Relaxed structures from a DFT study of interstitial H in amorphous In-Sn-Zn oxide (In:Sn:Zn = 3:1:2)

They can include metastable forms and reference structures, such as a clean host or a free molecule. Learned potentials proposed many of the starting structures, and made any amorphous part.

A periodic cell (In30O85Sn10Zn20), relaxed in r2SCAN:
145
Lattice="12.2497 0 0 0 12.2497 0 0 0 12.2497" pbc="T T T"
In 2.132 6.316 0.04
In 11.323 6.429 0.182
O 2.291 8.488 0.161
O 9.28 5.901 0.295
O 5.368 8.613 0.283
O 10.012 11.207 0.323
O 8.933 1.51 0.622
In 5.247 6.402 0.699
In 7.531 12.137 0.708
In 9.478 3.655 0.794
O 5.432 4.203 0.869
O 8.145 8.634 0.939
Sn 10.019 9.314 1.097
O 2.529 11.643 1.092
O 4.323 1.659 1.33
O 5.549 11.465 1.344
O 1.502 2.535 1.5
In 3.478 3.531 1.463
O 0.529 5.505 1.498
In 10.669 0.765 1.625
O 3.449 5.951 1.655
In 1.969 9.722 1.778
O 11.131 2.874 1.917
Zn 8.478 6.747 1.93
O 10.773 7.598 1.888
Zn 5.435 9.628 1.903
O 0.022 11.794 2.182
O 6.515 6.312 2.332
Zn 6.647 4.246 2.423
O 8.563 4.344 2.505
In 1.643 0.743 2.638
Sn 0.457 3.917 2.777
O 3.735 9.35 2.852
O 7.512 12.172 2.886
In 5.306 0.623 2.986
O 9.831 10.055 2.996
O 0.59 9.295 3.348
O 6.018 2.612 3.369
O 2.565 4.095 3.38
Zn 11.745 7.567 3.491
O 6.418 9.161 3.647
In 3.143 6.084 3.69
Zn 8.017 10.342 3.725
O 10.328 0.593 3.874
O 3.302 1.057 3.857
O 8.746 6.896 3.939
O 0.725 2.28 4.025
In 11.509 10.958 3.997
O 1.27 6.724 4.203
In 6.646 7.069 4.288
O 11.433 4.496 4.362
In 9.199 4.819 4.441
Zn 8.448 0.664 4.48
O 4.52 7.267 4.686
Sn 4.626 9.38 4.695
O 5.046 11.454 4.703
O 6.848 4.931 4.899
Zn 1.651 8.508 4.878
O 0.909 11.931 4.877
In 11.118 2.232 4.983
In 2.512 2.588 5.214
Zn 3.024 11.84 5.17
O 9.125 2.801 5.258
Sn 6.151 3.068 5.267
O 11.191 7.457 5.352
O 2.815 9.895 5.43
O 8.218 11.067 5.56
Zn 0.291 5.714 5.673
O 6.948 1.24 5.781
O 4.322 3.419 5.846
Zn 9.227 7.533 5.9
O 1.853 4.39 6.136
O 9.111 5.588 6.441
O 7.224 7.67 6.355
O 11.42 10.68 6.393
In 6.253 11.535 6.48
O 2.485 0.833 6.636
O 5.049 9.591 6.733
O 12.188 1.976 6.8
O 1.578 7.956 6.851
In 11.832 8.672 6.903
Sn 0.646 12.139 6.884
In 7.038 5.644 7.045
Zn 3.601 4.86 7.061
O 6.761 3.485 7.189
O 9.861 0.657 7.348
In 8.441 2.167 7.251
Zn 3.098 9.324 7.406
In 9.365 10.841 7.429
O 9.783 8.641 7.587
O 12.159 5.588 7.715
O 5.021 5.967 7.657
Zn 1.063 3.897 7.822
Zn 10.246 5.198 7.863
Zn 6.46 8.762 7.866
O 5.167 0.27 8.149
O 1.982 10.924 8.052
O 7.315 10.633 8.155
O 3.497 2.465 8.434
O 9.867 3.341 8.356
Sn 11.143 1.823 8.613
In 5.586 2.452 8.585
In 3.136 0.359 8.76
O 2.512 5.09 8.795
In 1.439 6.891 8.821
O 0.046 0.204 8.851
O 12.161 8.457 8.992
O 7.402 1.462 9.051
O 7.346 5.48 9.085
O 2.696 8.582 9.273
O 0.332 3.124 9.522
O 10.101 10.466 9.523
Zn 1.203 9.879 9.579
In 5.368 6.081 9.707
O 10.205 6.141 9.683
O 5.768 8.416 9.72
Sn 10.264 8.427 9.674
In 6.411 11.742 9.757
Zn 11.737 4.885 9.978
In 3.056 3.5 10.12
O 10.067 1.109 10.184
O 5.171 3.828 10.182
O 8.439 7.911 10.188
O 4.374 11.024 10.532
Zn 8.435 1.97 10.649
Sn 8.434 5.748 10.695
O 2.759 1.127 10.781
O 0.606 6.315 10.84
Sn 11.022 11.714 10.794
In 3.913 8.892 10.937
O 0.486 10.72 11.089
O 3.946 6.593 11.16
O 7.362 10.703 11.328
O 8.081 3.755 11.363
Sn 7.07 8.688 11.396
O 6.309 1.074 11.493
O 6.735 6.523 11.498
Zn 6.151 3.076 11.739
O 11.119 4.194 11.722
O 10.819 8.437 11.654
Zn 1.482 12.212 11.783
In 0.45 2.897 11.942
O 2.306 4.101 11.891
O 12.022 0.929 12
In 4.294 0.179 12.139

A periodic cell (HIn30O85Sn10Zn20, charge +1), relaxed in r2SCAN:
146
Lattice="12.2497 0 0 0 12.2497 0 0 0 12.2497" pbc="T T T"
In 2.146 6.266 0.083
In 11.403 6.456 0.234
O 2.274 8.439 0.155
O 9.414 5.868 0.267
O 5.317 8.575 0.253
O 9.944 11.176 0.345
In 5.269 6.311 0.634
In 7.441 12.222 0.698
O 8.897 1.495 0.803
In 9.589 3.551 0.774
O 5.435 4.09 0.768
O 8.118 8.597 0.952
Sn 9.963 9.307 1.16
O 2.539 11.454 1.282
O 5.499 11.423 1.358
O 4.115 1.525 1.486
O 1.436 2.482 1.477
In 3.5 3.474 1.507
O 0.576 5.58 1.587
O 3.499 5.93 1.645
In 10.624 0.735 1.711
Zn 8.493 6.603 1.901
O 10.797 7.618 1.898
In 2.053 9.525 1.911
Zn 5.449 9.58 1.915
O 11.008 2.814 2.25
O 0.048 11.832 2.19
Zn 6.66 4.175 2.343
O 6.508 6.25 2.28
O 8.57 4.381 2.409
In 1.713 0.745 2.74
Sn 0.461 3.869 2.717
O 3.802 9.105 2.899
O 7.439 12.174 2.915
O 9.815 10.059 3.036
In 5.285 0.57 3.052
O 5.867 2.661 3.354
O 2.614 4.08 3.392
O 0.594 9.265 3.4
Zn 11.774 7.515 3.501
In 3.153 6.1 3.664
O 6.428 9.127 3.655
Zn 7.992 10.344 3.758
O 10.322 0.497 3.937
O 8.758 6.846 3.894
O 3.34 1.054 4.018
In 11.542 10.937 4.016
O 0.792 2.291 4.061
In 6.661 7.034 4.229
O 1.297 6.722 4.26
O 11.473 4.519 4.359
In 9.233 4.782 4.38
Zn 8.426 0.648 4.469
O 5.028 11.382 4.732
O 4.553 7.181 4.76
Sn 4.651 9.307 4.752
In 11.119 2.235 4.853
O 6.83 4.929 4.858
O 0.953 11.905 4.907
Zn 1.646 8.491 4.957
O 9.112 2.759 5.176
Sn 6.098 3.097 5.247
In 2.524 2.583 5.307
O 11.174 7.505 5.346
Zn 3.044 11.837 5.318
O 2.839 9.872 5.451
O 8.158 11.078 5.588
O 6.868 1.249 5.729
Zn 0.286 5.67 5.679
Zn 9.243 7.502 5.849
O 4.365 3.222 6.203
O 1.922 4.409 6.169
O 7.277 7.684 6.312
O 9.177 5.542 6.396
O 11.394 10.707 6.414
In 6.19 11.556 6.519
O 2.438 0.889 6.77
O 12.084 1.918 6.758
O 5.042 9.553 6.782
O 1.547 8.009 6.912
In 11.794 8.699 6.903
Sn 0.619 12.162 6.907
Zn 3.616 5.048 6.975
In 7.107 5.644 6.981
In 8.387 2.134 7.133
O 6.811 3.523 7.142
O 9.775 0.642 7.396
Zn 3.106 9.341 7.445
In 9.309 10.836 7.424
O 5.093 6.016 7.608
O 9.763 8.642 7.628
O 12.157 5.584 7.678
Zn 6.524 8.791 7.831
Zn 1.137 3.933 7.894
Zn 10.252 5.188 7.897
O 5.029 0.288 8.144
O 1.966 10.952 8.082
O 7.265 10.681 8.19
In 5.394 2.476 8.349
O 9.724 3.318 8.438
Sn 11.092 1.811 8.568
O 2.522 5.215 8.705
In 1.353 6.922 8.835
O 12.204 0.163 8.913
O 3.381 2.454 8.939
In 3.019 0.377 9.01
O 7.257 1.517 8.953
O 7.524 5.688 9.006
O 12.142 8.507 9.017
O 2.67 8.592 9.319
O 0.261 3.105 9.45
Zn 1.188 9.932 9.513
O 10.026 10.486 9.542
In 5.554 6.244 9.627
O 10.283 6.129 9.73
O 5.786 8.46 9.728
Sn 10.261 8.454 9.682
In 6.353 11.873 9.769
O 5.46 3.964 9.981
Zn 8.513 2.446 10.072
O 9.976 1.226 10.182
In 3.411 4.11 10.197
Zn 11.697 4.779 10.161
O 8.501 7.949 10.318
O 4.248 11.083 10.518
Sn 8.494 5.799 10.712
Sn 10.814 11.798 10.798
O 0.626 6.274 10.868
In 3.896 8.939 10.938
O 2.323 0.87 11.073
O 3.96 6.353 11.073
O 0.278 10.502 11.136
O 8.158 3.812 11.333
O 7.289 10.758 11.327
Sn 7.059 8.749 11.426
O 6.104 1.068 11.512
O 6.779 6.547 11.489
H 12.105 9.645 11.485
In 0.79 2.553 11.647
Zn 6.226 3.044 11.582
O 10.949 8.541 11.683
O 11.363 3.934 11.877
O 2.384 4.045 11.923
O 11.883 0.801 12.017
In 4.144 0.142 12.211
Zn 1.197 11.903 12.245

A periodic cell (HIn30O85Sn10Zn20, charge +1), relaxed in HSE06:
146
Lattice="12.2497 0 0 0 12.2497 0 0 0 12.2497" pbc="T T T"
In 2.148 6.272 0.064
In 11.402 6.476 0.242
O 2.303 8.434 0.153
O 9.425 5.867 0.272
O 5.336 8.573 0.258
O 10.013 11.171 0.352
In 5.273 6.305 0.637
In 7.442 12.243 0.72
O 8.929 1.475 0.807
In 9.589 3.544 0.78
O 5.415 4.076 0.802
O 8.134 8.61 0.952
Sn 9.97 9.314 1.158
O 2.535 11.427 1.194
O 1.411 2.534 1.43
O 5.498 11.459 1.38
O 3.975 1.495 1.526
In 3.474 3.49 1.472
O 0.569 5.572 1.564
O 3.493 5.958 1.627
In 10.676 0.749 1.697
Zn 8.487 6.59 1.905
O 10.808 7.64 1.893
In 2.073 9.531 1.891
Zn 5.459 9.598 1.914
O 11.016 2.822 2.232
O 0.112 11.907 2.221
O 6.503 6.238 2.283
Zn 6.652 4.165 2.375
O 8.566 4.356 2.413
In 1.821 0.803 2.602
Sn 0.453 3.875 2.708
O 3.812 9.18 2.902
O 7.44 12.168 2.92
O 9.847 10.067 3.031
In 5.272 0.557 3.075
O 2.588 4.098 3.345
O 5.878 2.615 3.364
O 0.619 9.284 3.375
Zn 11.768 7.555 3.509
In 3.131 6.102 3.638
O 6.436 9.118 3.668
Zn 8.011 10.346 3.771
O 10.333 0.5 3.92
O 8.74 6.806 3.898
O 3.315 1.019 4.032
O 0.804 2.278 4.022
In 11.578 10.97 3.977
In 6.649 7.015 4.231
O 11.471 4.503 4.345
O 1.298 6.734 4.262
In 9.226 4.753 4.381
Zn 8.435 0.651 4.463
O 4.54 7.19 4.709
Sn 4.666 9.316 4.748
O 5.034 11.386 4.749
In 11.143 2.216 4.836
O 6.812 4.896 4.861
Zn 1.637 8.504 4.963
O 0.923 11.851 4.992
O 9.141 2.741 5.186
In 2.491 2.552 5.306
Sn 6.078 3.075 5.252
O 11.156 7.526 5.347
Zn 2.984 11.814 5.312
O 2.862 9.852 5.458
O 8.154 11.083 5.605
O 6.872 1.254 5.746
Zn 0.287 5.658 5.666
Zn 9.228 7.469 5.849
O 4.333 3.239 6.124
O 1.895 4.374 6.165
O 7.26 7.645 6.312
O 9.154 5.513 6.393
O 11.359 10.701 6.491
In 6.192 11.561 6.526
O 2.4 0.893 6.786
O 12.045 1.877 6.754
O 5.055 9.552 6.77
O 1.506 8.044 6.922
In 11.753 8.698 6.915
Sn 0.586 12.14 6.946
Zn 3.614 4.99 6.984
In 7.094 5.619 6.992
In 8.384 2.136 7.133
O 6.786 3.499 7.147
O 9.738 0.641 7.444
Zn 3.103 9.35 7.446
In 9.302 10.839 7.44
O 5.093 5.968 7.637
O 12.139 5.596 7.67
O 9.737 8.636 7.659
Zn 6.528 8.793 7.825
Zn 1.112 3.955 7.895
Zn 10.233 5.191 7.902
O 1.973 10.973 8.104
O 5.038 0.299 8.171
O 7.256 10.691 8.197
In 5.442 2.475 8.416
O 9.717 3.307 8.436
Sn 11.078 1.805 8.568
O 2.497 5.234 8.699
In 1.338 6.934 8.822
O 12.189 0.17 8.926
In 3.019 0.439 8.947
O 3.421 2.508 8.893
O 7.265 1.511 8.99
O 7.529 5.692 9.018
O 12.121 8.494 9.021
O 2.679 8.581 9.324
O 0.242 3.106 9.439
Zn 1.19 9.908 9.494
In 5.573 6.252 9.637
O 10.019 10.49 9.562
O 10.266 6.123 9.738
O 5.805 8.451 9.743
Sn 10.251 8.467 9.696
In 6.35 11.854 9.791
O 5.463 3.969 10.014
Zn 8.542 2.448 10.081
O 10.005 1.232 10.203
In 3.418 4.142 10.169
Zn 11.686 4.79 10.171
O 8.508 7.948 10.352
O 4.316 11.053 10.561
Sn 8.495 5.803 10.726
Sn 10.826 11.799 10.798
O 0.617 6.283 10.877
In 3.914 8.943 10.938
O 2.383 0.881 11.004
O 3.977 6.338 11.072
O 0.272 10.492 11.107
O 8.167 3.817 11.342
Sn 7.067 8.755 11.44
O 7.3 10.765 11.359
O 6.786 6.542 11.504
H 12.098 9.649 11.469
O 6.1 1.082 11.552
In 0.767 2.578 11.624
Zn 6.239 3.066 11.605
O 10.948 8.547 11.685
O 11.342 3.916 11.863
O 2.387 4.046 11.881
O 11.931 0.793 11.991
Zn 1.256 11.903 12.116
In 4.167 0.146 12.205

A periodic cell (HIn30O85Sn10Zn20, charge +1), relaxed in r2SCAN:
146
Lattice="12.2497 0 0 0 12.2497 0 0 0 12.2497" pbc="T T T"
In 2.103 6.338 0.096
In 11.292 6.438 0.141
O 2.257 8.523 0.154
O 9.259 5.898 0.299
O 5.364 8.615 0.276
O 9.997 11.201 0.311
O 8.953 1.494 0.648
In 5.244 6.439 0.748
In 7.58 12.089 0.686
In 9.447 3.642 0.799
O 8.135 8.626 0.934
O 5.261 4.306 0.985
O 4.6 1.685 1.144
Sn 10.008 9.306 1.091
O 2.552 11.707 1.061
O 5.578 11.436 1.34
In 3.435 3.324 1.415
O 1.5 2.427 1.472
O 0.53 5.509 1.453
In 10.687 0.734 1.607
In 1.899 9.799 1.741
O 11.183 2.881 1.83
Zn 8.491 6.755 1.943
O 10.776 7.588 1.874
Zn 5.451 9.615 1.904
O 3.433 6.604 1.966
O 0.032 11.696 2.144
H 3.458 7.579 2.167
O 6.536 6.334 2.351
Zn 6.623 4.286 2.459
O 8.548 4.335 2.509
In 1.579 0.699 2.695
Sn 0.452 3.941 2.753
O 3.703 9.262 2.795
O 7.537 12.168 2.872
In 5.375 0.613 2.959
O 9.821 10.047 2.988
O 2.551 4.125 3.187
O 6.035 2.607 3.343
O 0.59 9.267 3.349
Zn 11.752 7.549 3.481
O 6.405 9.159 3.653
Zn 8.015 10.345 3.726
O 10.37 0.598 3.836
O 3.334 1.108 3.77
O 0.735 2.316 4.005
O 8.755 6.906 3.956
In 11.503 10.925 3.999
In 3.206 5.851 4.077
O 1.307 6.656 4.236
O 11.407 4.487 4.328
In 6.661 7.075 4.318
In 9.172 4.814 4.447
Zn 8.463 0.698 4.454
Sn 4.607 9.366 4.677
O 5.028 11.45 4.662
O 4.548 7.26 4.762
Zn 1.673 8.461 4.847
O 0.934 11.965 4.817
O 6.878 4.926 4.89
In 11.12 2.241 4.974
Zn 3.049 11.852 5.111
In 2.513 2.59 5.188
O 9.112 2.765 5.226
Sn 6.107 3.09 5.241
O 11.197 7.449 5.344
O 2.799 9.902 5.378
O 4.26 3.754 5.499
O 8.214 11.103 5.544
O 6.894 1.252 5.74
Zn 0.229 5.728 5.667
Zn 9.224 7.52 5.915
O 1.832 4.386 6.093
O 11.442 10.691 6.333
O 7.207 7.65 6.391
O 9.088 5.575 6.452
In 6.241 11.546 6.46
O 2.514 0.869 6.573
O 5.032 9.615 6.716
O 12.197 1.973 6.779
O 1.587 7.98 6.847
Sn 0.649 12.154 6.846
In 11.84 8.682 6.884
In 7.012 5.631 7.08
In 8.416 2.171 7.217
O 6.676 3.471 7.167
Zn 3.61 4.697 7.195
O 9.853 0.66 7.316
Zn 3.089 9.341 7.383
In 9.356 10.851 7.412
O 9.787 8.659 7.557
O 12.138 5.606 7.698
O 4.998 5.89 7.736
Zn 1.008 3.916 7.784
Zn 10.225 5.201 7.876
Zn 6.419 8.757 7.87
O 2.001 10.969 8.007
O 7.301 10.622 8.128
O 5.185 0.304 8.162
O 3.583 2.618 8.307
O 9.862 3.333 8.306
Sn 11.12 1.814 8.601
In 3.159 0.438 8.659
In 5.653 2.485 8.718
O 0.036 0.2 8.811
O 2.446 5.077 8.825
In 1.429 6.91 8.82
O 7.446 1.465 9.019
O 12.149 8.475 8.979
O 7.319 5.364 9.119
O 2.687 8.598 9.266
O 0.332 3.118 9.505
Zn 1.206 9.909 9.547
O 10.091 10.468 9.505
O 10.193 6.131 9.689
O 5.738 8.367 9.723
Sn 10.241 8.426 9.653
In 6.436 11.722 9.739
In 5.348 6.035 9.775
Zn 11.756 4.891 9.962
In 2.984 3.457 10.12
O 10.052 1.11 10.184
O 8.415 7.876 10.154
O 5.105 3.774 10.32
O 4.4 10.986 10.521
O 2.813 1.172 10.681
Zn 8.39 1.938 10.695
Sn 8.417 5.705 10.708
O 0.605 6.323 10.846
Sn 11.019 11.712 10.778
In 3.897 8.883 10.939
O 0.513 10.761 11.062
O 3.92 6.566 11.258
O 7.377 10.662 11.305
O 6.411 1.028 11.441
O 7.993 3.723 11.436
Sn 7.065 8.661 11.382
O 6.716 6.499 11.51
O 10.796 8.449 11.635
Zn 1.508 0.03 11.729
O 11.061 4.21 11.681
Zn 6.044 3.018 11.914
O 2.291 4.111 11.939
O 12.021 0.925 11.986
In 0.367 2.92 11.991
In 4.338 0.1 12.102

A periodic cell (HIn30O85Sn10Zn20, charge +1), relaxed in HSE06:
146
Lattice="12.2497 0 0 0 12.2497 0 0 0 12.2497" pbc="T T T"
In 2.114 6.346 0.057
O 2.28 8.522 0.144
In 11.308 6.444 0.158
O 9.281 5.893 0.295
O 5.38 8.593 0.271
O 10.032 11.191 0.315
O 8.951 1.491 0.632
In 5.271 6.406 0.717
In 7.538 12.127 0.699
In 9.464 3.647 0.8
O 8.145 8.623 0.927
O 5.276 4.264 0.958
Sn 10.007 9.307 1.088
O 2.527 11.677 1.076
O 4.478 1.621 1.243
In 3.434 3.33 1.406
O 0.56 5.52 1.448
O 5.568 11.437 1.353
O 1.481 2.468 1.469
In 10.68 0.755 1.605
In 1.935 9.774 1.744
O 11.159 2.883 1.866
O 3.45 6.644 1.9
Zn 8.476 6.74 1.934
O 10.786 7.606 1.866
Zn 5.464 9.608 1.896
H 3.502 7.618 2.082
O 0.018 11.769 2.165
O 6.514 6.303 2.35
Zn 6.614 4.251 2.475
O 8.541 4.317 2.5
In 1.593 0.724 2.673
Sn 0.453 3.941 2.732
O 3.72 9.241 2.792
O 7.524 12.166 2.873
In 5.342 0.6 2.979
O 9.835 10.045 2.984
O 2.573 4.168 3.168
O 0.598 9.303 3.326
O 6.035 2.577 3.375
Zn 11.732 7.592 3.487
O 6.406 9.141 3.659
Zn 8.019 10.348 3.73
O 10.354 0.607 3.841
O 3.302 1.084 3.803
In 3.159 5.955 3.95
O 8.734 6.87 3.944
O 0.75 2.338 3.996
In 11.503 10.957 3.983
O 1.281 6.697 4.234
O 11.413 4.493 4.305
In 6.651 7.051 4.311
In 9.163 4.794 4.438
Zn 8.455 0.688 4.462
O 4.537 7.255 4.734
Sn 4.621 9.364 4.673
O 5.032 11.444 4.673
O 0.916 11.957 4.839
In 11.125 2.25 4.94
O 6.852 4.899 4.898
Zn 1.639 8.503 4.861
Zn 3.031 11.846 5.133
In 2.498 2.571 5.213
O 9.126 2.769 5.241
Sn 6.118 3.057 5.266
O 11.18 7.48 5.348
O 2.823 9.896 5.369
O 4.275 3.584 5.621
O 8.201 11.086 5.56
Zn 0.23 5.724 5.655
O 6.911 1.241 5.776
Zn 9.215 7.503 5.914
O 1.84 4.377 6.096
O 11.431 10.691 6.347
O 9.088 5.56 6.437
O 7.203 7.622 6.376
In 6.238 11.539 6.47
O 2.482 0.867 6.596
O 5.04 9.604 6.702
O 12.153 1.943 6.75
Sn 0.633 12.149 6.846
O 1.553 8.013 6.853
In 11.806 8.693 6.897
In 7.022 5.611 7.071
In 8.423 2.157 7.234
O 6.707 3.455 7.184
Zn 3.61 4.731 7.152
O 9.825 0.641 7.361
Zn 3.083 9.348 7.382
In 9.341 10.847 7.426
O 9.77 8.666 7.584
O 12.133 5.612 7.687
O 5.019 5.883 7.727
Zn 1.018 3.94 7.798
Zn 10.219 5.187 7.873
Zn 6.43 8.758 7.855
O 2.004 10.972 8.011
O 7.287 10.633 8.142
O 5.162 0.289 8.177
O 9.863 3.314 8.314
O 3.563 2.582 8.364
Sn 11.126 1.804 8.586
In 3.13 0.449 8.672
In 5.635 2.461 8.684
O 0.054 0.215 8.792
O 2.449 5.097 8.811
In 1.415 6.918 8.806
O 7.421 1.455 9.047
O 12.136 8.467 8.98
O 7.348 5.428 9.11
O 2.688 8.584 9.274
O 0.311 3.123 9.495
Zn 1.202 9.905 9.532
O 10.098 10.472 9.52
O 10.191 6.127 9.688
O 5.758 8.366 9.728
Sn 10.247 8.442 9.67
In 5.383 6.065 9.751
In 6.414 11.724 9.756
Zn 11.743 4.891 9.981
In 3.033 3.511 10.114
O 10.085 1.109 10.183
O 8.437 7.894 10.192
O 5.141 3.801 10.264
O 4.429 10.966 10.568
O 2.818 1.137 10.705
Zn 8.428 1.948 10.672
Sn 8.436 5.729 10.707
O 0.606 6.328 10.844
Sn 11.015 11.711 10.796
In 3.914 8.877 10.933
O 0.497 10.764 11.04
O 3.946 6.545 11.244
O 7.369 10.683 11.324
O 8.042 3.74 11.411
Sn 7.072 8.679 11.387
O 6.358 1.057 11.483
O 6.738 6.502 11.504
O 10.8 8.443 11.642
Zn 1.503 0.004 11.733
O 11.101 4.206 11.718
Zn 6.106 3.074 11.837
In 0.397 2.902 11.949
O 2.309 4.103 11.919
O 12.028 0.93 11.986
In 4.325 0.106 12.121

A periodic cell (HIn30O85Sn10Zn20, charge -1), relaxed in r2SCAN:
146
Lattice="12.2497 0 0 0 12.2497 0 0 0 12.2497" pbc="T T T"
In 2.177 6.284 0.036
O 5.361 8.578 0.203
O 9.39 5.855 0.261
In 11.4 6.448 0.282
O 9.955 11.208 0.351
In 5.294 6.344 0.643
In 7.5 12.216 0.689
O 8.909 1.524 0.831
In 9.587 3.59 0.777
O 5.476 4.13 0.805
O 8.12 8.636 0.933
Sn 9.993 9.323 1.119
O 2.552 11.525 1.188
O 5.541 11.437 1.326
O 4.211 1.578 1.437
O 1.472 2.494 1.479
In 3.511 3.496 1.494
O 0.612 5.528 1.529
O 3.516 5.944 1.634
In 10.667 0.748 1.686
In 2.103 9.53 1.665
Zn 8.533 6.659 1.882
Zn 5.503 9.585 1.858
O 10.674 7.595 1.969
O 11.051 2.836 2.157
O 6.573 6.309 2.283
H 0.633 8.951 2.311
O 0.001 11.784 2.311
Zn 6.696 4.216 2.369
O 8.605 4.416 2.456
In 1.67 0.716 2.668
Sn 0.471 3.882 2.726
O 3.823 9.195 2.788
O 7.429 12.207 2.921
In 5.278 0.575 3.022
O 9.755 10.058 3.004
O 5.91 2.657 3.333
O 2.626 4.071 3.385
O 6.435 9.156 3.649
In 3.154 6.107 3.655
Zn 7.976 10.391 3.752
O 3.297 1.024 3.946
Zn 10.856 7.704 3.868
O 10.275 0.58 3.953
O 0.771 2.271 4.035
O 8.848 6.903 3.961
In 11.411 11.042 4.139
In 6.708 7.085 4.238
O 1.332 6.677 4.261
O 11.449 4.443 4.372
In 9.244 4.796 4.434
Zn 8.389 0.702 4.482
O 11.987 9.14 4.595
O 4.591 7.218 4.685
Sn 4.602 9.325 4.671
O 4.993 11.4 4.707
O 6.806 4.948 4.837
In 11.13 2.26 4.922
Zn 1.538 8.448 4.853
O 0.893 11.936 4.986
O 9.091 2.769 5.206
Sn 6.084 3.097 5.223
In 2.504 2.57 5.256
O 2.762 9.833 5.318
Zn 2.958 11.817 5.262
O 8.158 11.11 5.597
O 6.846 1.262 5.742
Zn 0.307 5.666 5.683
O 11.056 7.015 5.721
O 4.322 3.288 6.08
O 1.853 4.37 6.172
Zn 9.17 7.396 6.23
O 7.209 7.654 6.353
O 9.024 5.395 6.487
In 6.168 11.558 6.486
O 2.45 0.892 6.743
O 4.982 9.572 6.719
O 11.33 10.836 6.659
O 12.088 1.976 6.817
In 11.759 8.745 6.762
O 1.512 7.961 6.875
Zn 3.549 5.011 6.977
In 6.977 5.608 6.993
Sn 0.612 12.179 6.976
O 6.737 3.5 7.138
In 8.384 2.192 7.17
O 9.754 0.702 7.449
Zn 3.009 9.313 7.357
In 9.298 10.886 7.496
O 5.016 6 7.629
O 9.727 8.7 7.635
Zn 6.439 8.809 7.814
Zn 1.172 3.827 7.926
Zn 10.251 5.168 7.889
O 12.163 5.421 7.887
O 5.037 0.313 8.13
O 1.968 10.947 8.084
O 7.224 10.681 8.171
In 5.404 2.457 8.389
O 9.709 3.317 8.518
Sn 11.089 1.829 8.637
O 2.515 5.215 8.712
O 3.348 2.521 8.796
In 1.33 6.927 8.788
In 3.018 0.407 8.949
O 12.119 8.508 8.929
O 0.025 0.246 8.956
O 7.277 1.513 8.971
O 7.473 5.634 9.011
O 2.686 8.58 9.245
O 0.29 3.069 9.53
In 5.54 6.214 9.644
Zn 1.176 9.883 9.565
O 10.007 10.495 9.593
O 10.251 6.16 9.7
O 5.783 8.437 9.694
Sn 10.29 8.472 9.705
In 6.372 11.872 9.761
O 5.446 3.894 10.011
Zn 11.75 4.855 10.075
Zn 8.539 2.359 10.16
In 3.391 4.078 10.184
O 8.467 7.957 10.209
O 10.025 1.169 10.254
O 4.33 11.107 10.486
Sn 8.502 5.795 10.687
In 3.962 8.992 10.82
Sn 10.96 11.743 10.824
O 0.628 6.324 10.874
O 2.493 0.975 10.993
O 4.005 6.225 11.073
O 0.359 10.607 11.091
O 8.158 3.802 11.335
O 7.308 10.758 11.311
Sn 7.101 8.746 11.399
O 6.174 1.081 11.507
O 6.801 6.547 11.484
Zn 6.243 3.057 11.628
In 0.722 2.651 11.697
O 10.824 8.412 11.706
O 11.317 4.031 11.82
O 2.384 4.052 11.92
Zn 1.352 11.953 11.989
O 11.967 0.84 12.087
In 4.212 0.18 12.178
O 2.485 8.414 12.218
